Relaxed structures from a DFT study of Pt on Ga's site in InGaAs2 (P-4m2)

They can include metastable forms and reference structures, such as a clean host or a free molecule. Learned potentials proposed many of the starting structures, and made any amorphous part.

A periodic cell (As108Ga53In54Pt, net moment 1 μB), relaxed in HSE06:
216
Lattice="12.459 -12.459 0 12.459 12.459 0 0 0 17.7673" pbc="T T T"
In 12.455 -4.153 -0.001
In 0.003 0.005 -0.001
In 12.456 0.005 -0.001
In 12.463 8.306 -0.001
In 4.17 -4.128 0.084
In 8.289 -4.128 0.083
In 4.177 -0.022 0.091
In 8.282 -0.022 0.091
As 12.456 -10.377 1.591
As 8.313 -6.269 1.588
As 12.462 -6.231 1.591
As 16.611 -6.218 1.59
As 12.473 -2.074 1.589
As 16.613 -2.075 1.591
As 20.764 -2.075 1.591
As 4.15 2.116 1.597
As 8.309 2.116 1.597
As 12.462 2.082 1.591
As 16.611 2.067 1.589
As 20.766 2.067 1.589
As 8.307 6.241 1.59
As 12.456 6.228 1.591
As 16.605 6.19 1.588
As 12.445 10.385 1.589
As 4.192 -2.082 1.749
As 8.267 -2.082 1.749
Ga 18.689 6.069 2.932
Ga 14.531 -10.373 2.959
Ga 10.386 -6.246 2.957
Ga 14.537 -6.229 2.959
Ga 18.689 -6.181 2.956
Ga 10.419 -2.08 2.986
Ga 14.543 -2.08 2.967
Ga 18.689 -2.079 2.962
Ga 22.834 -2.08 2.967
Ga 18.689 2.025 2.953
Ga 10.387 2.086 2.959
Ga 14.537 2.07 2.958
Ga 22.84 2.07 2.958
Ga 6.23 2.227 2.954
Ga 10.381 6.23 2.959
Ga 14.532 6.213 2.957
Ga 14.499 10.379 2.986
Pt 6.23 -2.077 3.141
As 6.23 -4.274 4.147
As 6.23 0.118 4.178
As 10.386 -8.316 4.331
As 14.533 -8.3 4.333
As 10.398 -4.168 4.326
As 14.535 -4.155 4.331
As 18.689 -4.131 4.338
As 2.063 0.01 4.327
As 10.396 0.01 4.327
As 14.535 -0.002 4.331
As 18.688 -0.023 4.337
As 22.842 -0.002 4.331
As 14.532 4.143 4.331
As 18.689 4.06 4.347
As 10.385 4.159 4.333
As 10.383 8.304 4.331
As 14.52 8.291 4.326
As 6.23 4.247 4.351
In 4.192 -4.155 5.842
In 8.267 -4.155 5.842
In 12.456 -12.45 5.932
In 12.459 -8.305 5.927
In 16.605 -8.291 5.931
In 12.463 -4.159 5.933
In 16.609 -4.149 5.929
In 4.188 0.017 5.853
In 8.272 0.017 5.853
In 12.462 0.009 5.932
In 16.609 0 5.928
In 20.768 0 5.928
In 16.605 4.142 5.927
In 20.772 4.142 5.927
In 8.313 4.168 5.93
In 12.459 4.154 5.928
In 8.309 8.31 5.929
In 12.455 8.3 5.933
As 4.176 -2.074 7.447
As 8.283 -2.074 7.447
As 12.46 -10.377 7.527
As 8.293 -6.216 7.489
As 12.459 -6.232 7.526
As 16.608 -6.221 7.53
As 12.454 -2.074 7.514
As 16.607 -2.074 7.524
As 20.77 -2.074 7.524
As 4.162 2.072 7.498
As 8.298 2.072 7.498
As 12.458 2.082 7.527
As 16.608 2.073 7.528
As 20.769 2.073 7.528
As 8.31 6.238 7.53
As 12.459 6.227 7.526
As 16.625 6.243 7.489
As 12.464 10.385 7.514
Ga 2.103 -2.078 8.846
Ga 6.23 -2.079 8.846
Ga 10.356 -2.078 8.846
Ga 10.385 -10.383 8.895
Ga 6.23 -6.228 8.872
Ga 10.371 -6.221 8.873
Ga 14.534 -6.232 8.897
Ga 14.528 -2.078 8.888
Ga 18.689 -2.078 8.886
Ga 2.088 2.069 8.878
Ga 6.23 2.073 8.874
Ga 10.371 2.069 8.878
Ga 14.533 2.076 8.895
Ga 18.689 2.075 8.89
Ga 6.23 6.227 8.891
Ga 10.385 6.227 8.897
Ga 14.547 6.238 8.873
Ga 10.39 10.381 8.888
As 6.23 -4.146 10.235
As 10.365 -4.143 10.237
As 2.094 -0.012 10.237
As 6.23 -0.01 10.234
As 10.365 -0.012 10.237
As 18.689 4.159 10.25
As 14.553 8.316 10.237
As 10.376 -8.298 10.253
As 14.539 -8.315 10.256
As 14.527 -4.152 10.259
As 18.689 -4.153 10.255
As 14.527 -0.003 10.259
As 18.689 -0.002 10.255
As 22.851 -0.003 10.259
As 6.23 4.146 10.252
As 10.38 4.144 10.256
As 14.542 4.161 10.253
As 10.392 8.307 10.259
In 12.458 -8.304 11.849
In 4.164 -4.143 11.845
In 8.296 -4.143 11.844
In 12.44 -4.144 11.84
In 16.609 -4.15 11.845
In 0.02 -0.007 11.839
In 4.164 -0.007 11.844
In 8.296 -0.007 11.844
In 12.439 -0.007 11.839
In 16.609 0.001 11.845
In 20.768 0.001 11.845
In 12.46 4.155 11.849
In 8.309 8.309 11.845
In 12.478 8.315 11.84
In 8.302 -8.294 11.851
In 4.156 4.147 11.852
In 8.303 4.147 11.852
In 16.616 4.165 11.851
As 12.477 -10.392 13.439
As 8.297 -6.216 13.447
As 12.443 -6.219 13.438
As 16.61 -6.228 13.436
As 12.439 -2.075 13.447
As 16.608 -2.074 13.44
As 20.769 -2.074 13.44
As 4.163 2.066 13.447
As 8.296 2.066 13.447
As 12.441 2.067 13.439
As 16.61 2.079 13.435
As 20.768 2.079 13.435
As 8.308 6.231 13.436
As 12.475 6.24 13.438
As 16.621 6.243 13.447
As 12.479 10.384 13.447
As 4.163 -2.074 13.453
As 8.296 -2.074 13.453
Ga 10.392 -10.39 14.794
Ga 6.23 -6.217 14.831
Ga 10.369 -6.219 14.818
Ga 14.527 -6.227 14.794
Ga 2.093 -2.079 14.828
Ga 6.23 -2.081 14.84
Ga 10.367 -2.079 14.828
Ga 14.525 -2.079 14.8
Ga 18.689 -2.079 14.804
Ga 2.094 2.062 14.82
Ga 6.23 2.06 14.832
Ga 10.365 2.062 14.82
Ga 14.526 2.069 14.794
Ga 18.689 2.073 14.801
Ga 6.23 6.228 14.802
Ga 10.391 6.232 14.794
Ga 14.549 6.24 14.818
Ga 10.393 10.38 14.8
As 10.39 -8.314 16.158
As 14.53 -8.303 16.161
As 14.529 -4.154 16.167
As 18.689 -4.154 16.171
As 6.23 -4.146 16.223
As 10.354 -4.146 16.208
As 2.108 -0.012 16.214
As 6.23 -0.013 16.224
As 10.351 -0.012 16.214
As 14.529 -0.003 16.167
As 18.689 -0.002 16.171
As 22.848 -0.003 16.167
As 14.528 4.145 16.158
As 18.689 4.147 16.17
As 6.23 4.155 16.173
As 10.388 4.156 16.161
As 10.389 8.305 16.167
As 14.564 8.313 16.208
In 16.601 4.134 17.747
In 20.776 4.134 17.747
In 12.459 -8.304 17.761
In 16.602 -8.288 17.752
In 16.606 -4.148 17.76
In 16.607 -0.003 17.759
In 20.77 -0.003 17.759
In 8.316 4.171 17.752
In 12.459 4.155 17.761
In 8.312 8.311 17.76

A periodic cell (As108Ga53In54Pt, charge +1), relaxed in HSE06:
216
Lattice="12.459 -12.459 0 12.459 12.459 0 0 0 17.7673" pbc="T T T"
In 8.315 -8.3 0.003
In 8.297 -0.001 0.002
In 20.774 -0.001 0.002
In 8.297 4.159 0.003
In 12.497 -8.302 0.068
In 16.574 -8.302 0.068
In 0.03 0.001 0.06
In 4.123 0.001 0.06
As 8.305 -6.223 1.591
As 12.458 -6.185 1.595
As 16.613 -6.185 1.595
As 4.158 -2.12 1.584
As 8.307 -2.079 1.59
As 12.457 -2.062 1.591
As 16.614 -2.062 1.591
As 20.764 -2.079 1.59
As 8.277 2.079 1.594
As 12.448 2.078 1.594
As 16.623 2.078 1.594
As 20.794 2.079 1.594
As 8.307 6.236 1.591
As 12.457 6.218 1.588
As 16.614 6.218 1.588
As 12.454 10.339 1.584
As 12.554 -10.388 1.712
As 4.058 2.071 1.712
Ga 14.535 6.178 2.949
Ga 14.535 10.212 2.925
Ga 10.386 -10.385 3.016
Ga 10.379 -6.212 2.955
Ga 18.692 -6.212 2.955
Ga 14.536 -6.07 2.95
Ga 6.232 -2.1 2.952
Ga 10.382 -2.077 2.957
Ga 18.689 -2.077 2.957
Ga 14.535 -2.027 2.953
Ga 6.226 2.074 3.016
Ga 10.369 2.073 2.972
Ga 14.535 2.075 2.964
Ga 18.702 2.073 2.972
Ga 10.383 6.224 2.956
Ga 18.688 6.224 2.956
Ga 10.38 10.359 2.952
Pt 2.077 2.076 3.161
As 2.077 -0.119 4.138
As 14.535 -8.191 4.172
As 10.384 -8.289 4.329
As 6.232 -4.164 4.33
As 10.38 -4.146 4.332
As 18.69 -4.146 4.332
As 6.23 -0.022 4.327
As 10.375 -0.002 4.329
As 14.535 0.022 4.336
As 18.696 -0.002 4.329
As 22.841 -0.022 4.327
As 14.535 4.131 4.334
As 6.228 4.17 4.329
As 10.375 4.152 4.328
As 18.696 4.152 4.328
As 14.535 8.212 4.346
As 10.38 8.295 4.33
As 14.535 -4.057 4.351
In 8.305 -8.298 5.934
In 12.487 -8.289 5.882
In 16.584 -8.289 5.882
In 8.306 -4.151 5.925
In 12.452 -4.132 5.929
In 16.619 -4.132 5.929
In 0.033 -0.001 5.87
In 4.12 -0.001 5.87
In 8.307 -0.003 5.935
In 12.454 0.007 5.927
In 16.617 0.007 5.927
In 20.764 -0.003 5.935
In 8.307 4.161 5.934
In 12.454 4.151 5.926
In 16.617 4.151 5.926
In 8.306 8.308 5.925
In 12.452 8.289 5.924
In 16.619 8.289 5.924
As 12.484 -10.38 7.463
As 8.309 -6.223 7.523
As 12.472 -6.224 7.502
As 16.599 -6.224 7.502
As 4.136 -2.073 7.492
As 8.303 -2.078 7.522
As 12.454 -2.064 7.528
As 16.617 -2.064 7.528
As 20.768 -2.078 7.522
As 4.128 2.079 7.463
As 8.299 2.079 7.513
As 12.453 2.08 7.523
As 16.618 2.08 7.523
As 20.772 2.079 7.513
As 8.303 6.236 7.523
As 12.454 6.224 7.527
As 16.617 6.224 7.527
As 12.476 10.386 7.492
Ga 10.402 -10.384 8.857
Ga 6.233 -6.232 8.893
Ga 10.391 -6.234 8.878
Ga 14.535 -6.227 8.882
Ga 18.68 -6.234 8.878
Ga 6.221 -2.068 8.874
Ga 10.379 -2.076 8.894
Ga 14.535 -2.074 8.889
Ga 18.692 -2.076 8.894
Ga 2.076 2.074 8.864
Ga 6.21 2.075 8.857
Ga 10.376 2.076 8.889
Ga 14.535 2.075 8.886
Ga 18.695 2.076 8.889
Ga 10.379 6.227 8.893
Ga 14.535 6.225 8.889
Ga 10.391 10.391 8.874
Ga 14.535 10.378 8.881
As 10.399 -8.314 10.237
As 14.535 -8.311 10.238
As 6.224 -4.147 10.25
As 2.076 0.003 10.239
As 6.213 0.007 10.238
As 22.858 0.007 10.238
As 6.213 4.145 10.237
As 10.388 8.312 10.25
As 10.383 -4.158 10.253
As 14.535 -4.153 10.253
As 18.688 -4.158 10.253
As 10.372 0.003 10.258
As 14.535 0.003 10.255
As 18.699 0.003 10.258
As 10.373 4.15 10.258
As 14.535 4.15 10.254
As 18.698 4.15 10.258
As 14.535 8.305 10.252
In 8.325 -8.311 11.84
In 12.467 -8.309 11.843
In 16.604 -8.309 11.843
In 4.152 -4.15 11.849
In 8.305 -4.15 11.849
In 12.459 -4.15 11.848
In 16.612 -4.15 11.848
In 20.766 -4.15 11.849
In 0.008 0.006 11.844
In 4.145 0.006 11.844
In 8.288 0.009 11.842
In 12.456 0.006 11.845
In 16.615 0.006 11.845
In 20.783 0.009 11.842
In 8.287 4.147 11.84
In 12.455 4.152 11.845
In 16.616 4.152 11.845
In 12.46 8.309 11.849
As 12.468 -10.38 13.445
As 8.325 -6.239 13.441
As 12.467 -6.232 13.439
As 16.604 -6.232 13.439
As 4.146 -2.069 13.441
As 8.289 -2.066 13.44
As 12.455 -2.07 13.438
As 16.616 -2.07 13.438
As 20.782 -2.066 13.44
As 4.144 2.079 13.445
As 8.284 2.078 13.448
As 12.454 2.079 13.442
As 16.617 2.079 13.442
As 20.787 2.078 13.448
As 8.287 6.22 13.441
As 12.454 6.228 13.437
As 16.617 6.228 13.437
As 12.466 10.39 13.441
Ga 10.403 -10.384 14.824
Ga 6.242 -6.24 14.795
Ga 10.404 -6.237 14.818
Ga 14.535 -6.229 14.814
Ga 18.667 -6.236 14.818
Ga 6.213 -2.071 14.816
Ga 10.372 -2.071 14.796
Ga 14.535 -2.072 14.801
Ga 18.699 -2.071 14.796
Ga 2.076 2.072 14.823
Ga 6.209 2.074 14.824
Ga 10.37 2.075 14.802
Ga 14.535 2.074 14.805
Ga 18.7 2.075 14.802
Ga 10.37 6.219 14.795
Ga 14.535 6.22 14.8
Ga 10.399 10.388 14.816
Ga 14.535 10.379 14.813
As 10.414 -8.318 16.211
As 14.535 -8.308 16.194
As 6.237 -4.162 16.158
As 10.377 -4.147 16.162
As 14.535 -4.146 16.169
As 18.694 -4.147 16.162
As 2.077 -0.003 16.195
As 6.202 0.008 16.205
As 10.372 0.002 16.171
As 14.535 0.002 16.173
As 18.699 0.002 16.171
As 22.869 0.008 16.205
As 6.198 4.141 16.211
As 10.371 4.148 16.171
As 14.535 4.148 16.173
As 18.7 4.148 16.171
As 10.375 8.297 16.158
As 14.535 8.295 16.166
In 12.452 -4.127 17.748
In 16.619 -4.127 17.748
In 12.449 8.279 17.742
In 16.622 8.279 17.742
In 8.306 -4.151 17.759
In 12.452 0.007 17.761
In 16.619 0.007 17.761
In 12.452 4.147 17.76
In 16.619 4.147 17.76
In 8.306 8.308 17.759

A periodic cell (As108Ga53In54Pt, charge -1), relaxed in HSE06:
216
Lattice="12.459 -12.459 0 12.459 12.459 0 0 0 17.7673" pbc="T T T"
In 4.146 -4.099 0.114
In 8.313 -4.098 0.114
In 4.152 -0.054 0.122
In 8.307 -0.054 0.122
As 12.453 -10.377 1.59
As 8.314 -6.262 1.594
As 12.466 -6.231 1.59
As 16.612 -6.222 1.59
As 12.546 -2.074 1.575
As 16.634 -2.075 1.585
As 20.743 -2.075 1.585
As 4.149 2.109 1.602
As 8.31 2.109 1.602
As 12.465 2.082 1.59
As 16.612 2.072 1.589
As 20.765 2.072 1.589
As 8.306 6.237 1.59
As 12.452 6.228 1.59
As 16.604 6.197 1.594
As 12.372 10.385 1.575
As 4.076 -2.083 1.794
As 8.383 -2.083 1.794
Pt 6.23 -2.081 2.947
Ga 14.529 -10.38 2.961
Ga 10.389 -6.239 2.96
Ga 14.539 -6.23 2.961
Ga 18.688 -6.189 2.96
Ga 10.512 -2.08 2.962
Ga 14.581 -2.08 2.965
Ga 18.688 -2.078 2.964
Ga 22.796 -2.08 2.965
Ga 18.688 2.033 2.958
Ga 10.389 2.079 2.961
Ga 14.539 2.07 2.961
Ga 22.838 2.07 2.961
Ga 6.229 2.191 2.972
Ga 18.688 6.104 2.95
Ga 10.379 6.229 2.961
Ga 14.529 6.22 2.96
Ga 14.406 10.379 2.961
As 6.23 -4.22 4.115
As 6.23 0.063 4.143
As 10.386 -8.314 4.333
As 14.533 -8.303 4.333
As 10.419 -4.161 4.325
As 14.543 -4.156 4.334
As 18.689 -4.134 4.339
As 2.044 0.003 4.326
As 10.415 0.003 4.326
As 14.542 -0.002 4.333
As 18.688 -0.02 4.338
As 22.835 -0.002 4.333
As 14.532 4.145 4.333
As 18.688 4.073 4.346
As 6.23 4.235 4.348
As 10.385 4.156 4.333
As 10.375 8.303 4.334
As 14.499 8.298 4.325
In 4.207 -4.148 5.797
In 8.252 -4.148 5.798
In 4.205 0.009 5.808
In 8.254 0.009 5.808
In 12.452 -12.445 5.934
In 8.31 -8.308 5.928
In 12.459 -8.305 5.929
In 16.608 -8.302 5.931
In 12.468 -4.164 5.935
In 16.612 -4.155 5.932
In 12.466 0.014 5.934
In 16.612 0.005 5.93
In 20.765 0.005 5.93
In 8.31 4.157 5.931
In 12.459 4.154 5.929
In 16.608 4.151 5.928
In 8.306 8.304 5.932
In 12.45 8.295 5.935
As 4.175 -2.074 7.427
As 8.284 -2.074 7.427
As 12.457 -10.375 7.533
As 8.296 -6.197 7.477
As 12.462 -6.234 7.533
As 16.609 -6.228 7.531
As 12.457 -2.074 7.514
As 16.609 -2.074 7.524
As 20.768 -2.074 7.524
As 4.159 2.053 7.485
As 8.3 2.053 7.485
As 12.462 2.084 7.533
As 16.609 2.079 7.53
As 20.768 2.079 7.53
As 8.309 6.231 7.531
As 12.456 6.225 7.533
As 16.622 6.262 7.477
As 12.461 10.385 7.514
Ga 2.112 -2.079 8.835
Ga 6.23 -2.079 8.824
Ga 10.347 -2.079 8.835
Ga 10.382 -10.378 8.899
Ga 6.229 -6.219 8.859
Ga 10.364 -6.218 8.869
Ga 14.537 -6.238 8.9
Ga 14.528 -2.078 8.887
Ga 18.688 -2.079 8.886
Ga 2.094 2.064 8.873
Ga 6.229 2.064 8.861
Ga 10.365 2.064 8.873
Ga 14.536 2.081 8.899
Ga 18.688 2.081 8.891
Ga 6.23 6.219 8.893
Ga 10.381 6.221 8.9
Ga 14.554 6.241 8.869
Ga 10.39 10.381 8.887
As 6.23 -4.141 10.229
As 10.362 -4.14 10.236
As 2.097 -0.016 10.235
As 6.23 -0.016 10.228
As 10.362 -0.016 10.235
As 6.23 4.134 10.248
As 18.688 4.169 10.245
As 14.556 8.319 10.236
As 10.372 -8.292 10.255
As 14.543 -8.322 10.258
As 14.529 -4.154 10.258
As 18.688 -4.156 10.253
As 14.528 -0.002 10.258
As 18.688 0 10.253
As 22.849 -0.002 10.258
As 10.375 4.137 10.258
As 14.546 4.167 10.255
As 10.389 8.305 10.258
In 12.459 -8.304 11.845
In 16.61 -4.153 11.845
In 4.167 -4.137 11.845
In 8.292 -4.137 11.845
In 12.439 -4.144 11.835
In 0.021 -0.007 11.835
In 4.167 -0.013 11.844
In 8.292 -0.013 11.844
In 12.438 -0.007 11.835
In 16.61 0.004 11.845
In 20.767 0.004 11.845
In 12.459 4.155 11.845
In 8.308 8.306 11.845
In 12.479 8.315 11.835
In 8.297 -8.282 11.854
In 4.161 4.134 11.855
In 8.298 4.134 11.855
In 16.621 4.177 11.854
As 12.475 -10.391 13.435
As 12.446 -6.22 13.433
As 16.613 -6.235 13.433
As 12.443 -2.075 13.443
As 16.611 -2.075 13.437
As 20.766 -2.075 13.437
As 12.443 2.068 13.435
As 16.613 2.086 13.431
As 20.764 2.086 13.431
As 8.305 6.224 13.433
As 12.472 6.239 13.433
As 12.475 10.384 13.443
As 8.293 -6.207 13.455
As 4.166 -2.074 13.462
As 8.293 -2.074 13.462
As 4.168 2.056 13.455
As 8.291 2.056 13.455
As 16.625 6.252 13.455
Ga 10.389 -10.386 14.79
Ga 10.374 -6.214 14.816
Ga 14.53 -6.232 14.79
Ga 2.086 -2.079 14.828
Ga 10.373 -2.079 14.829
Ga 14.529 -2.079 14.797
Ga 18.688 -2.079 14.804
Ga 2.09 2.056 14.82
Ga 10.369 2.056 14.82
Ga 14.529 2.073 14.79
Ga 18.688 2.082 14.802
Ga 6.23 6.219 14.803
Ga 10.388 6.227 14.79
Ga 14.544 6.245 14.816
Ga 10.39 10.38 14.797
Ga 6.23 -6.195 14.855
Ga 6.23 -2.081 14.864
Ga 6.23 2.038 14.856
As 10.389 -8.31 16.157
As 14.531 -8.306 16.159
As 14.536 -4.158 16.16
As 18.688 -4.158 16.167
As 10.358 -4.148 16.205
As 2.105 -0.012 16.212
As 10.354 -0.012 16.212
As 14.536 0.001 16.16
As 18.689 0.002 16.167
As 22.841 0.001 16.16
As 6.23 4.148 16.178
As 14.529 4.148 16.157
As 10.387 4.153 16.159
As 18.689 4.154 16.176
As 10.382 8.301 16.16
As 14.56 8.311 16.205
As 6.23 -4.133 16.264
As 6.23 -0.026 16.265
In 12.454 -12.452 17.76
In 8.319 -8.313 17.754
In 12.459 -8.304 17.76
In 16.601 -8.3 17.758
In 12.462 -4.156 17.759
In 16.609 -4.153 17.759
In 12.464 0.007 17.76
In 16.609 0.002 17.759
In 20.768 0.002 17.759
In 16.599 4.146 17.754
In 8.318 4.159 17.758
In 12.459 4.155 17.76
In 8.309 8.306 17.759
In 12.456 8.303 17.759

A periodic cell (As108Ga53In54Pt, charge +1), relaxed in HSE06:
216
Lattice="12.459 -12.459 0 12.459 12.459 0 0 0 17.7673" pbc="T T T"
In 12.451 -4.154 0.003
In 0.009 0.005 0.004
In 12.45 0.005 0.004
In 12.468 8.305 0.002
In 4.183 -4.152 0.061
In 8.276 -4.153 0.06
In 4.191 0.004 0.068
In 8.268 0.004 0.068
As 12.458 -10.376 1.592
As 8.312 -6.274 1.584
As 12.461 -6.232 1.591
As 16.611 -6.216 1.591
As 12.43 -2.074 1.594
As 16.601 -2.075 1.595
As 20.776 -2.075 1.595
As 4.152 2.12 1.596
As 8.308 2.12 1.596
As 12.46 2.083 1.592
As 16.61 2.065 1.589
As 20.767 2.065 1.589
As 8.308 6.243 1.591
As 12.458 6.227 1.591
As 16.607 6.185 1.584
As 12.488 10.385 1.594
As 4.248 -2.082 1.712
As 8.211 -2.082 1.712
Ga 18.689 2.024 2.95
Ga 18.689 6.058 2.926
Ga 14.532 -10.365 2.956
Ga 10.385 -6.254 2.952
Ga 14.536 -6.23 2.958
Ga 18.689 -6.181 2.954
Ga 2.08 -2.079 3.017
Ga 10.379 -2.08 3.017
Ga 14.522 -2.08 2.973
Ga 18.689 -2.079 2.965
Ga 10.386 2.093 2.956
Ga 14.536 2.07 2.956
Ga 22.841 2.07 2.956
Ga 6.23 2.236 2.951
Ga 10.383 6.229 2.958
Ga 14.534 6.205 2.952
Ga 10.396 10.379 2.973
Pt 6.229 -2.078 3.161
As 6.23 -4.273 4.139
As 6.229 0.114 4.173
As 10.386 -8.317 4.33
As 14.534 -8.299 4.332
As 10.383 -4.176 4.327
As 14.528 -4.156 4.329
As 18.689 -4.132 4.337
As 2.078 0.017 4.329
As 10.381 0.017 4.329
As 14.528 -0.001 4.329
As 18.689 -0.022 4.335
As 22.849 -0.001 4.329
As 14.533 4.142 4.33
As 18.689 4.058 4.347
As 10.385 4.16 4.332
As 10.39 8.303 4.33
As 14.536 8.283 4.327
As 6.23 4.248 4.352
In 12.459 -12.451 5.935
In 12.459 -8.305 5.926
In 16.605 -8.285 5.93
In 4.186 -4.154 5.871
In 8.273 -4.155 5.871
In 12.46 -4.157 5.935
In 16.607 -4.146 5.928
In 4.181 0.017 5.882
In 8.278 0.017 5.882
In 12.46 0.008 5.935
In 16.607 -0.002 5.927
In 20.77 -0.002 5.927
In 16.605 4.136 5.924
In 20.772 4.136 5.924
In 8.313 4.174 5.93
In 12.459 4.154 5.926
In 8.311 8.313 5.929
In 12.458 8.302 5.935
As 12.462 -10.376 7.524
As 8.289 -6.227 7.493
As 12.456 -6.232 7.523
As 16.607 -6.217 7.529
As 4.178 -2.074 7.463
As 8.281 -2.074 7.463
As 12.452 -2.074 7.514
As 16.606 -2.074 7.524
As 20.771 -2.074 7.524
As 4.166 2.082 7.503
As 8.294 2.082 7.502
As 12.456 2.083 7.524
As 16.607 2.071 7.527
As 20.77 2.07 7.527
As 8.312 6.241 7.529
As 12.462 6.227 7.523
As 16.629 6.233 7.493
As 12.466 10.385 7.514
Ga 10.387 -10.385 8.893
Ga 10.374 -6.221 8.874
Ga 14.532 -6.229 8.895
Ga 2.096 -2.078 8.858
Ga 6.23 -2.08 8.865
Ga 10.363 -2.078 8.858
Ga 14.529 -2.077 8.89
Ga 18.689 -2.078 8.887
Ga 2.085 2.071 8.879
Ga 6.23 2.079 8.882
Ga 10.374 2.071 8.879
Ga 14.532 2.074 8.893
Ga 18.689 2.072 8.889
Ga 6.23 6.231 8.89
Ga 10.386 6.23 8.895
Ga 14.544 6.238 8.874
Ga 18.689 6.225 8.881
Ga 10.389 10.382 8.89
As 6.23 -4.151 10.24
As 10.366 -4.146 10.239
As 2.093 -0.009 10.238
As 6.23 -0.006 10.239
As 10.366 -0.009 10.238
As 14.552 8.313 10.239
As 10.377 -8.301 10.25
As 14.537 -8.311 10.254
As 14.525 -4.151 10.258
As 18.689 -4.151 10.255
As 14.526 -0.003 10.259
As 18.689 -0.003 10.255
As 22.852 -0.004 10.259
As 10.382 4.148 10.254
As 6.23 4.153 10.254
As 14.541 4.158 10.25
As 18.689 4.152 10.253
As 10.393 8.308 10.258
In 12.458 -8.303 11.85
In 4.162 -4.147 11.845
In 8.298 -4.147 11.845
In 12.441 -4.145 11.842
In 16.609 -4.147 11.845
In 0.019 -0.006 11.841
In 4.162 -0.003 11.844
In 8.298 -0.003 11.844
In 12.44 -0.006 11.841
In 16.609 -0.001 11.845
In 20.769 -0.001 11.845
In 4.154 4.156 11.849
In 8.306 4.156 11.849
In 12.46 4.156 11.85
In 8.31 8.312 11.845
In 12.477 8.314 11.842
In 8.305 -8.303 11.85
In 16.614 4.155 11.85
As 12.478 -10.392 13.441
As 8.299 -6.223 13.442
As 12.442 -6.219 13.441
As 16.608 -6.223 13.438
As 4.162 -2.074 13.446
As 8.297 -2.074 13.446
As 12.438 -2.075 13.449
As 16.607 -2.074 13.443
As 20.77 -2.074 13.443
As 4.161 2.073 13.44
As 8.298 2.073 13.44
As 12.44 2.067 13.441
As 16.608 2.074 13.438
As 20.77 2.074 13.438
As 8.31 6.236 13.438
As 12.476 6.24 13.441
As 16.619 6.236 13.442
As 12.481 10.384 13.449
Ga 10.395 -10.393 14.796
Ga 10.366 -6.225 14.817
Ga 14.526 -6.224 14.796
Ga 18.689 -6.225 14.801
Ga 2.097 -2.079 14.824
Ga 6.23 -2.082 14.824
Ga 10.363 -2.079 14.824
Ga 14.524 -2.079 14.803
Ga 18.689 -2.079 14.806
Ga 2.099 2.069 14.818
Ga 6.23 2.077 14.815
Ga 10.361 2.069 14.818
Ga 14.524 2.066 14.796
Ga 18.689 2.067 14.8
Ga 10.393 6.235 14.796
Ga 14.552 6.234 14.817
Ga 18.689 6.225 14.814
Ga 10.394 10.38 14.803
As 10.39 -8.316 16.159
As 14.53 -8.301 16.163
As 6.23 -4.156 16.196
As 14.525 -4.151 16.172
As 18.689 -4.152 16.174
As 10.355 -4.146 16.206
As 2.108 -0.013 16.211
As 6.23 -0.003 16.195
As 10.351 -0.013 16.211
As 14.524 -0.005 16.172
As 18.689 -0.005 16.173
As 22.853 -0.005 16.172
As 14.528 4.143 16.159
As 18.689 4.141 16.166
As 6.23 4.16 16.169
As 10.388 4.158 16.163
As 10.393 8.308 16.172
As 14.563 8.313 16.206
In 16.605 -8.28 17.748
In 16.603 4.125 17.742
In 20.775 4.125 17.743
In 8.314 4.179 17.748
In 12.459 -8.305 17.76
In 16.605 -4.146 17.762
In 16.605 -0.006 17.761
In 20.772 -0.006 17.761
In 12.46 4.154 17.76
In 8.313 8.313 17.762
